Relaxed structures: amorphous Ga30In29Sn29Zn12 oxide

A learned potential made each cell by melting and quenching, and DFT then relaxed it at 0 K.

A cell of the glass, with its volume free (Ga12In12O62Sn11Zn4), relaxed in r2SCAN+rVV10:
101
Lattice="10.7843 0 0 0 10.7843 0 0 0 10.7843" pbc="T T T"
O 7.899 6.427 0.013
Zn 0.725 1.271 0.06
O 8.75 10.435 0.108
O 2.639 0.862 0.299
O 5.538 0.789 0.357
O 3.999 6.436 0.563
In 6.096 6.07 0.826
O 10.004 7.781 0.796
In 1.193 8.506 0.759
O 7.966 2.482 0.89
Sn 5.842 2.751 0.971
O 9.933 4.693 1.547
O 7.05 9.223 1.498
In 3.961 0.13 1.65
O 0.196 2.085 1.682
O 2.246 4.186 1.698
O 3.118 8.976 1.776
Sn 9.109 9.496 1.887
O 5.97 4.423 2.054
O 1.654 6.862 2.139
Ga 9.307 2.766 2.157
Ga 3.53 7.178 2.218
O 0.282 9.847 2.176
Ga 0.789 5.232 2.263
O 4.7 2.075 2.545
O 5.536 7.057 2.609
O 9.137 0.753 2.93
Ga 0.47 0.755 3.002
O 2.408 0.562 3.187
In 2.827 2.881 3.217
Sn 6.407 8.71 3.361
O 5.053 10.215 3.482
Zn 5.153 5.186 3.638
O 8.381 8.94 3.722
In 2.697 9.363 3.948
O 9.067 3.213 4.028
O 0.572 5.141 4.093
O 1.044 2.439 4.239
O 3.543 7.4 4.158
Zn 5.308 1.226 4.28
O 3.416 4.655 4.444
O 1 8.275 4.602
O 0.191 0.158 4.894
In 8.926 1.171 4.967
O 6.445 5.467 4.986
In 1.913 6.4 4.987
Ga 10.686 3.722 5.11
O 6.876 1.894 5.273
O 3.783 2.102 5.25
O 6.086 8.201 5.291
In 7.685 4.007 5.667
Sn 10.495 9.208 5.724
In 1.888 1.196 5.814
O 2.938 10.104 5.872
Ga 3.522 3.741 6.149
O 9.168 7.807 6.111
O 9.504 4.853 6.161
Ga 5.557 6.566 6.27
O 10.113 2.36 6.427
O 8.767 10.386 6.4
O 1.696 3.612 6.669
Sn 7.449 8.871 6.653
O 4.736 4.944 6.905
O 0.968 6.503 6.875
O 5.924 10.277 6.87
Ga 9.893 6.369 7.033
Ga 4.237 9.546 7.025
In 6.263 1.496 7.283
O 7.069 6.953 7.314
O 4.31 7.707 7.375
O 0.304 9.385 7.626
O 7.251 3.341 7.667
O 1.587 1.094 7.895
O 4.491 2.535 7.888
Sn 0.361 2.825 8.133
Zn 1.559 6.394 8.632
O 3.597 10.315 8.597
Ga 1.785 9.878 8.675
Sn 5.097 4.299 8.811
O 9.475 6.754 8.789
O 7.836 9.021 8.759
In 9.633 10.223 8.977
O 7.251 0.945 9.059
O 3.269 5.397 9.081
Ga 7.576 7.102 9.088
O 9.938 1.536 9.228
In 3.29 1.598 9.323
O 9.7 4.102 9.304
O 5.795 6.142 9.385
Sn 8.248 2.712 9.542
Sn 4.145 7.385 9.469
O 2.253 8.115 9.511
O 1.609 3.02 9.708
O 6.583 3.747 10.095
O 5.507 8.676 10.125
O 0.654 10.147 10.137
O 1.023 5.753 10.384
Sn 6.796 10.157 10.41
O 4.17 3.372 10.526
Ga 2.486 4.46 10.64
Sn 9.827 5.859 10.647

A cell of the glass, with its volume free (Ga12In10O60Sn11Zn5), relaxed in r2SCAN+rVV10:
98
Lattice="10.6462 0 0 0 10.6462 0 0 0 10.6462" pbc="T T T"
O 2.563 2.758 0.048
O 5.618 5.291 0.065
O 3.868 0.305 0.23
O 10.098 8.509 0.224
Ga 9.466 6.771 0.379
Ga 5.467 1.141 0.699
Sn 1.169 4.101 0.696
O 8.289 2.93 0.936
O 4.962 8.157 0.88
Zn 8.729 9.776 0.933
In 1.83 0.964 1.101
O 10.615 5.618 1.295
O 7.818 6.46 1.346
O 5.179 2.942 1.387
In 6.873 4.384 1.383
In 2.838 8.354 1.607
O 0.519 2.545 1.926
O 6.153 0.245 2.146
O 1.341 9.826 2.067
O 2.485 4.623 2.184
O 9.364 0.327 2.45
Ga 5.83 8.95 2.352
O 7.722 8.962 2.638
In 9.291 2.853 2.773
O 2.829 1.574 2.905
Sn 3.799 3.307 2.875
O 4.13 9.157 3.133
O 10.107 7.679 3.206
O 7.736 4.567 3.285
O 2.647 7.1 3.277
O 5.909 7.204 3.347
In 0.878 6.03 3.397
Ga 7.568 0.088 3.471
In 8.01 6.946 3.489
Sn 10.52 9.641 3.491
Zn 3.357 0.009 3.9
O 7.868 1.876 4.018
Zn 1.195 2.706 3.975
O 10.513 4.241 3.986
O 5.221 3.576 4.215
Ga 4.291 7.359 4.179
Ga 6.981 3.429 4.618
O 2.737 3.609 4.728
O 1.507 9.756 4.716
O 6.403 10.083 4.915
O 9.053 10.183 4.973
O 0.304 1.628 5.259
O 4.474 5.912 5.477
O 0.845 6.439 5.518
O 3.778 0.69 5.638
O 8.329 7.413 5.567
O 4.158 8.414 5.789
O 8.323 3.527 5.88
Zn 10.38 4.764 5.867
Ga 7.715 9.14 5.897
In 8.996 1.466 6.034
In 1.797 8.162 6.031
Sn 4.106 4.006 6.069
In 1.763 0.602 6.347
Ga 4.97 10.084 6.372
O 5.89 3.303 6.673
O 1.155 4.32 7.245
Sn 4.884 6.932 7.201
O 7.28 0.887 7.32
O 6.317 9.011 7.293
Ga 7.592 4.442 7.351
O 9.326 5.199 7.428
O 6.771 6.111 7.358
O 1.077 9.6 7.434
Sn 8.818 7.059 7.641
O 2.851 7.368 7.636
O 8.843 9.069 7.658
O 2.271 1.987 7.793
O 9.808 1.966 7.9
O 3.847 4.969 7.856
Ga 6.169 2.14 8.221
Sn 1.72 5.914 8.245
O 4.172 10.372 8.173
Ga 0.731 2.844 8.268
O 0.17 7.218 8.529
Sn 7.469 10.09 8.791
O 7.451 3.401 8.89
O 4.578 2.418 9.04
O 5.051 7.452 9.076
Ga 3.229 1.064 9.155
Sn 0.694 9.15 9.374
O 8.263 6.612 9.556
Zn 4.064 9.043 9.615
O 1.385 0.381 9.787
Sn 8.864 2.228 9.765
O 9.108 0.243 9.904
O 6.636 1.068 9.863
O 10.571 3.389 9.878
In 4.047 4.194 9.91
O 2.22 5.33 10.063
O 2.335 8.358 10.258
O 7.2 9.014 10.422
Sn 6.431 7.137 10.469

A cell of the glass, with its volume free (Ga11In11O59Sn11Zn4), relaxed in r2SCAN+rVV10:
96
Lattice="10.6167 0 0 0 10.6167 0 0 0 10.6167" pbc="T T T"
O 9.379 7.408 0.01
O 6.576 6.441 0.149
O 4.315 0.385 0.23
O 4.086 4.837 0.329
O 1.658 7.935 0.304
In 8.369 5.201 0.494
In 8.636 9.39 0.556
O 7.932 0.846 0.707
O 4.343 7.82 0.689
O 1.138 5.402 0.755
Zn 6.119 0.128 0.922
O 2.525 2.728 1.514
O 9.719 3.57 1.464
Sn 0.131 7.062 1.522
Ga 2.86 8.322 1.795
Ga 4.109 3.957 1.886
Sn 3.534 1.044 1.974
O 5.119 2.365 2.024
Sn 5.758 7.072 1.979
O 10.032 8.968 2.071
O 0.1 1.199 2.219
O 9.027 6.17 2.219
O 2.355 10.06 2.277
In 8.788 1.896 2.441
O 7.181 8.318 2.446
Zn 0.846 3.022 2.452
O 5.749 5.159 2.534
O 5.097 10.388 2.747
Ga 0.542 10.185 2.805
O 1.58 7.379 2.886
O 4.156 7.651 3.213
O 7.709 0.244 3.325
O 3.27 4.635 3.439
O 7.196 2.91 3.456
Sn 5.998 1.319 3.761
Ga 7.847 9.133 4.023
O 3.88 1.527 4.13
Ga 6.445 4.429 4.079
O 10.56 5.031 4.109
Ga 9.079 6.097 4.056
O 1.502 2.52 4.375
In 2.641 6.422 4.402
Zn 4.648 9.162 4.372
O 9.225 7.886 4.475
O 0.668 10.02 4.635
O 9.334 2.259 4.725
O 7.418 5.764 4.87
Sn 3.332 3.333 4.957
O 6.408 8.815 5.272
Sn 0.073 3.521 5.372
O 5.271 3.8 5.408
In 2.009 0.628 5.637
O 6.53 1.06 5.704
O 1.423 7.416 5.844
O 3.467 9.735 5.793
O 8.732 10.067 5.812
O 2.102 4.723 5.893
Sn 10.376 8.717 5.915
O 4.121 6.979 5.996
Ga 8.902 1.37 6.315
In 6.2 6.77 6.38
O 3.131 2.175 6.595
O 0.235 1.585 6.782
O 10.176 4.733 6.878
Sn 6.916 10.046 7.015
In 5.967 2.55 7.091
O 8.032 2.965 7.135
Sn 2.898 8.258 7.059
Ga 1.2 5.48 7.341
O 9.589 7.643 7.357
O 1.15 9.665 7.372
O 6.888 5.371 7.773
O 6.535 8.263 7.832
Ga 8.558 4.569 7.938
O 5.508 0.585 8.044
O 8.309 0.557 8.04
Ga 2.924 2.877 8.291
O 1.76 6.934 8.353
O 4.688 3.237 8.541
Sn 0.409 0.617 8.595
O 3.826 9.019 8.709
O 1.835 4.269 8.758
O 4.464 6.428 8.817
O 2.38 1.196 8.973
Ga 4.015 0.22 9.063
In 0.003 7.955 9.078
O 9.591 5.089 9.379
O 10.164 2.12 9.515
In 5.664 4.782 9.534
Zn 8.173 1.855 9.633
Sn 5.511 7.964 9.553
O 10.288 9.875 9.799
O 7.357 3.641 10.039
In 2.743 6.196 10.157
In 0.361 3.79 10.321
O 6.692 9.305 10.362
